Relaxed surfaces of Li3AlIn2Te6 (I-42d)

Miller indices refer to the conventional cell with roughly a = 6.4 Å, c = 36.6 Å. A slab's termination, or an adsorbate's site, needn't be the most stable one. Unless it was free, the lattice is the bulk crystal's, which may come from another functional.

A (110) slab (6 Al, 12 In, 18 Li and 36 Te atoms), relaxed in r2SCAN+rVV10:
72
Lattice="9.0653 0 0 -4.5327 18.4878 0 0 0 25.8248" pbc="T T F"
Te 4.45 4.74 6.832
Te 4.494 17.038 6.845
Te 0.092 10.661 6.876
Te 4.42 10.728 7.145
Te -0.046 4.678 7.161
Te 0.039 17.119 7.275
Li 2.33 3.256 7.58
Li -2.198 9.383 7.596
Li 2.364 15.589 7.615
In 6.589 3.501 7.78
Al 2.156 9.654 7.789
In -2.389 15.89 7.804
Li 4.506 6.02 9.247
Li 0.035 12.057 9.234
Li 4.521 18.345 9.256
Te 2.339 1.345 9.534
In 0.03 6.167 9.513
Te 2.365 7.724 9.494
In 4.594 12.204 9.513
Te -2.136 13.752 9.538
Al 0.042 18.45 9.514
Te 6.779 1.404 9.576
Te 2.243 13.713 9.582
Te 6.729 7.655 9.697
Te 4.529 4.574 11.663
Te -0.092 10.625 11.665
Te -0.021 16.975 11.693
Te 4.565 16.987 11.749
In 2.264 2.941 11.839
Li 6.795 3.015 11.816
Te -0.009 4.564 11.81
Li 2.271 9.199 11.83
Te 4.635 10.623 11.833
Li -2.255 15.369 11.784
In 2.276 15.372 11.84
Al 6.809 9.148 11.853
Te 6.901 1.379 13.991
Li 0.011 6.125 14.041
In 4.543 6.128 13.985
In -0.002 12.185 13.986
Li 4.529 12.259 14.009
Te -2.275 13.808 14.015
Li 0.005 18.443 13.995
Al 4.542 18.392 13.971
Te 2.245 7.731 14.132
Te 6.831 7.743 14.075
Te 2.174 1.381 14.159
Te 2.263 13.818 14.162
Te 4.463 16.898 16.128
Te 4.509 4.469 16.243
Te 4.512 10.648 16.249
In 6.861 2.96 16.311
Te 0.131 4.508 16.287
Al 2.309 9.206 16.311
Te 0.073 10.588 16.291
In -2.237 15.411 16.312
Te 0.099 16.968 16.331
Li 2.302 2.813 16.591
Li 6.788 9.101 16.568
Li 2.239 15.264 16.578
Al 4.422 0.41 18.036
In -0.122 6.646 18.021
In 4.323 12.745 18.045
Li 0.068 0.139 18.229
Li 4.63 6.346 18.21
Li 0.063 12.5 18.245
Te 2.306 7.876 18.55
Te 6.686 1.485 18.68
Te -2.313 13.922 18.664
Te 2.358 1.417 18.949
Te 6.761 7.795 18.98
Te 2.184 13.984 18.993

A (103) slab (4 Al, 8 In, 12 Li and 24 Te atoms), relaxed in r2SCAN+rVV10 with the first 18 atoms held:
48
Lattice="6.4101 0 0 -3.2051 20.8387 0 0 0 25.0452" pbc="T T F"
Li 0 1.23 10.741
Li 3.205 8.201 10.754
Li 0 15.172 10.767
Te -1.581 19.943 11.344
Te 1.57 13.041 11.465
Te 4.829 6.139 11.585
Li 3.205 4.013 12.188
Li 0 10.91 12.163
Li 3.205 17.881 12.175
Te 4.808 1.897 12.857
Te 1.516 8.735 12.862
Te -1.516 15.849 12.949
Al 0 6.722 13.597
In 3.205 13.72 13.624
In 0 20.563 13.57
Te 1.581 4.74 14.275
Te -1.57 11.562 14.308
Te 1.581 18.384 14.341
Te 4.767 5.003 7.163
Te 1.467 11.844 7.196
Te -1.477 18.987 7.243
Te 1.691 7.738 8.418
Te -1.447 14.564 8.411
Te 4.909 0.524 8.485
In 3.641 2.947 8.515
Al 0.445 9.963 8.535
In 3.661 16.967 8.531
In 3.213 12.56 9.237
In -0.013 5.701 9.286
Al 0.019 19.522 9.284
Te 4.798 10.308 10.015
Te 1.492 3.434 10.14
Te 1.448 17.41 10.097
In -0.115 2.64 15.115
In 3.096 9.478 15.067
Al -0.077 16.454 15.087
Te 4.848 7.296 15.626
Te 1.527 0.397 15.719
Te 1.451 14.367 15.721
Li 3.519 4.987 16.21
Li 0.337 11.914 16.246
Li -2.848 18.822 16.167
Li 3.322 1.466 17.341
Li 0.12 8.43 17.323
Li 3.291 15.423 17.294
Te -1.142 17.097 17.322
Te 5.157 3.29 17.513
Te 2.015 10.192 17.476

A (105) slab (6 Al, 12 In, 18 Li and 36 Te atoms), relaxed in r2SCAN+rVV10 with the first 29 atoms held:
72
Lattice="6.4101 0 0 -3.2051 24.4665 0 0 0 28.5912" pbc="T T F"
Te 4.829 5.673 11.404
Li 3.205 3.474 11.734
Te 4.894 1.317 12.014
In 0 23.557 12.176
Te 1.636 21.299 12.339
In 0 19.041 12.503
Te 1.689 16.814 12.665
Li 0 14.657 12.945
Te 1.624 12.458 13.274
Li 0 10.251 13.367
Te 1.603 8.037 13.525
In 0 5.758 13.714
Te 1.581 3.46 13.957
Al 0 1.374 14.156
Te -1.689 23.713 14.403
Li 3.205 21.434 14.577
Te -1.636 19.199 14.761
Li 3.205 16.965 14.945
Te -1.689 14.686 15.119
Al 3.205 12.558 15.367
Te 4.786 10.472 15.565
In 3.205 8.174 15.808
Te 4.808 5.895 15.997
Te 4.829 1.474 16.248
Li 3.205 3.682 16.156
Li 0 23.742 16.577
Te 1.689 21.585 16.857
In 0 19.358 17.019
Te 1.636 17.1 17.183
Te 4.903 5.595 7.175
Te 4.815 1.01 7.274
Te 1.767 20.968 7.526
In 3.612 3.359 7.994
Te 1.981 16.595 8.161
In 0.434 23.13 8.229
Li 0.377 18.748 8.415
Te 1.696 12.195 8.603
Li 0.292 14.623 8.777
Te 1.653 7.666 8.862
Al -0.007 5.686 9.283
In 0.372 9.994 9.523
Li -0.052 1.144 9.61
Te 1.417 3.452 9.637
Li 3.081 21.042 9.949
Te -1.699 23.395 9.947
Te -1.681 18.878 10.275
Al 3.114 16.769 10.416
Te -1.595 14.728 10.747
In 3.202 12.514 10.959
Li 3.122 7.793 11.213
Te 4.668 10.08 11.239
Te 1.683 12.648 17.487
In -0.106 14.874 17.47
Li -0.112 10.614 17.937
Te 1.584 8.296 18.098
Te 1.462 3.86 18.249
Li -0.071 6.139 18.32
In 0.022 1.427 18.552
Te -1.58 23.667 18.784
Al 3.106 21.63 19.082
Li 3.482 16.913 19.184
Te -1.763 19.477 19.222
Li 3.597 12.8 19.48
Al 3.637 8.493 19.638
In 3.595 3.999 19.932
Te -1.269 14.96 19.919
Te 4.892 10.49 20.323
Te 4.76 6.371 20.643
Li 0.36 23.889 20.7
Te 4.933 1.821 20.902
Li 0.046 20.244 21.008
Te 2.03 21.896 21.383

A (106) slab (10 Al, 20 In, 30 Li and 60 Te atoms), relaxed in r2SCAN+rVV10:
120
Lattice="6.4101 0 0 0 53.352 0 0 0 23.4818" pbc="T T F"
Te 1.707 2.172 6.895
Te 1.77 19.952 6.903
Te 1.676 42.132 6.92
Te 1.734 6.715 6.976
Te 1.601 24.573 6.986
Te 1.45 28.68 7.101
Te 1.522 46.575 7.065
Te 1.487 11.149 7.175
Te 1.54 15.345 7.21
Te 1.841 37.642 7.165
Te 1.757 51.056 7.243
Te 1.612 33.207 7.292
Li 0.214 0.039 7.449
Li 0.327 22.173 7.439
Li 0.318 4.413 7.468
Li 0.22 17.842 7.452
Li 0.305 39.83 7.523
Li 0.191 35.599 7.596
Al 0.348 26.474 7.927
In 0.325 44.184 7.887
In 0.363 8.718 8.017
Al 0.34 13.251 8.036
In 0.329 48.844 7.996
In 0.285 30.951 8.085
In 2.981 2.118 9.272
In 3.006 19.996 9.3
Li 3.008 24.292 9.343
Te 4.604 39.803 9.337
Li 2.977 42.025 9.342
Te 4.686 4.375 9.356
Li 2.99 6.531 9.413
Te 4.8 22.184 9.424
Li 3.07 28.69 9.412
Al 3.02 37.673 9.396
Li 3.066 46.542 9.416
Te 4.702 53.191 9.385
Li 3.077 10.953 9.508
In 3.185 15.546 9.491
Te 4.787 17.773 9.471
Te 4.732 26.535 9.505
Al 3.17 51.112 9.455
Te 4.734 13.163 9.588
In 3.137 33.373 9.641
Te 4.724 35.623 9.574
Te 4.621 44.318 9.623
Te 4.562 48.851 9.645
Te 4.695 8.76 9.812
Te 4.596 30.946 9.817
Te 1.544 50.962 11.527
Li 6.359 53.242 11.526
In 6.287 4.331 11.611
Al 6.283 22.07 11.557
In 6.266 39.818 11.555
Te 1.563 2.088 11.742
Te 1.517 15.386 11.741
Li 6.379 17.689 11.658
Te 1.472 19.978 11.705
Te 1.49 24.147 11.708
Te 1.563 28.684 11.74
Li 6.371 35.444 11.718
Te 1.627 37.627 11.684
Te 1.531 42.062 11.741
Te 1.49 6.625 11.773
Te 1.472 10.794 11.777
Li 6.379 13.083 11.824
Te 1.627 46.497 11.798
Li 6.371 48.68 11.763
Al 6.283 8.702 11.924
In 6.287 26.441 11.871
In 6.266 44.306 11.927
Li 6.359 30.882 11.956
Te 1.544 33.162 11.955
Te 4.695 22.012 13.67
Te 4.596 53.178 13.665
Te 4.562 35.273 13.837
In 3.137 50.751 13.841
Te 4.734 17.609 13.894
Te 4.621 39.806 13.859
Te 4.724 48.501 13.908
Te 4.732 4.237 13.977
Te 4.787 12.999 14.011
In 3.185 15.226 13.991
Li 3.077 19.819 13.973
Al 3.17 33.012 14.027
Li 3.07 2.082 14.07
Li 3.008 6.48 14.139
Te 4.8 8.588 14.058
Li 2.99 24.241 14.069
Te 4.686 26.397 14.126
Te 4.702 30.933 14.097
Li 3.066 37.582 14.066
Li 2.977 42.099 14.14
Te 4.604 44.321 14.145
Al 3.02 46.451 14.086
In 3.006 10.776 14.182
In 2.981 28.654 14.21
Al 0.34 17.521 15.446
In 0.285 53.173 15.397
In 0.363 22.054 15.465
In 0.329 35.28 15.486
Al 0.348 4.298 15.554
In 0.325 39.94 15.595
Li 0.191 48.525 15.886
Li 0.327 8.599 16.043
Li 0.22 12.93 16.03
Li 0.318 26.359 16.014
Li 0.214 30.733 16.033
Li 0.305 44.294 15.958
Te 1.757 33.068 16.238
Te 1.612 50.917 16.19
Te 1.54 15.427 16.272
Te 1.487 19.623 16.306
Te 1.841 46.482 16.316
Te 1.45 2.092 16.381
Te 1.522 37.549 16.417
Te 1.601 6.199 16.496
Te 1.734 24.057 16.506
Te 1.77 10.82 16.579
Te 1.707 28.6 16.587
Te 1.676 41.992 16.562
